Relaxed structures: GaSb/In0.5Al0.5As on In0.55Ga0.45As(001)

Each layer is strained to the substrate's lattice, and an alloy is one quasirandom cell.

A superlattice of the two layers (Al12As24Ga24In12Sb24), relaxed in r2SCAN:
96
Lattice="8.3297 0 0 0 8.3297 0 0 0 36.4584" pbc="T T T"
Ga 4.18 4.182 0.819
Ga 8.312 4.181 0.783
Ga 4.18 8.313 0.79
Ga 8.312 8.312 0.772
Sb 2.077 8.309 2.342
Sb 2.072 4.184 2.356
Sb 6.255 4.165 2.392
Sb 6.251 8.329 2.378
Ga 2.079 2.079 3.906
Ga 6.25 2.079 3.949
Ga 2.079 6.25 3.944
Ga 6.251 6.25 3.95
Sb 0.01 2.08 5.508
Sb 4.154 2.081 5.503
Sb 0.002 6.25 5.522
Sb 4.163 6.249 5.515
Ga 0.003 0.003 7.089
Ga 4.162 0.003 7.086
Ga 0.003 4.162 7.087
Ga 4.162 4.162 7.084
Sb 2.082 0 8.663
Sb 6.248 0.002 8.659
Sb 2.083 4.165 8.664
Sb 6.247 4.163 8.66
Ga 2.08 2.081 10.236
Ga 6.25 2.081 10.236
Ga 2.081 6.249 10.238
Ga 6.25 6.249 10.238
Sb 0.001 2.083 11.814
Sb 4.165 2.075 11.802
Sb 0.002 6.248 11.82
Sb 4.163 6.255 11.808
Ga 0.004 0.004 13.396
Ga 4.162 0.004 13.392
Ga 0.004 4.162 13.396
Ga 4.162 4.161 13.361
Sb 6.23 4.162 14.941
Sb 2.085 0.012 14.978
Sb 6.246 0.004 14.963
Sb 2.101 4.153 14.956
Ga 6.229 2.092 16.53
Ga 2.105 6.239 16.521
Ga 6.229 6.239 16.516
Ga 2.105 2.091 16.569
Sb 0 6.17 18.046
Sb 8.312 2.16 18.088
Sb 4.169 6.255 18.12
Sb 4.188 2.075 18.161
Al 4.183 4.184 19.736
Al 8.309 4.185 19.75
Al 4.185 8.31 19.763
In 8.303 8.31 19.776
As 2.086 4.168 21.048
As 6.241 4.261 21.134
As 2.193 0.002 21.177
As 6.129 8.235 21.264
In 2.126 2.124 22.695
In 6.211 2.119 22.691
In 2.121 6.21 22.695
Al 6.212 6.211 22.662
As 8.215 6.242 24.074
As 0.002 2.08 24.202
As 4.287 6.129 24.195
As 4.169 2.19 24.323
Al 4.2 4.199 25.715
In 8.289 4.201 25.715
In 4.202 8.288 25.712
In 8.287 8.286 25.712
As 2.189 4.281 27.12
As 6.133 4.167 27.238
As 2.081 8.223 27.236
As 6.244 0.001 27.354
In 2.122 2.122 28.635
Al 6.213 2.118 28.64
Al 2.117 6.214 28.625
Al 6.215 6.215 28.633
As 0 6.125 29.918
As 8.222 2.197 30.036
As 4.168 6.243 30.043
As 4.281 2.085 30.161
Al 8.295 4.201 31.446
In 8.291 8.29 31.418
Al 4.197 4.199 31.461
Al 4.199 8.294 31.458
As 2.078 4.17 32.736
As 2.172 8.329 32.818
As 6.249 4.288 32.864
As 6.152 8.214 32.947
In 2.099 2.108 34.351
In 6.232 2.106 34.352
In 2.098 6.226 34.361
Al 6.232 6.229 34.393
As 8.24 6.243 35.836
As -0.001 2.085 35.911
As 4.166 2.098 35.947
As 4.255 6.229 35.871
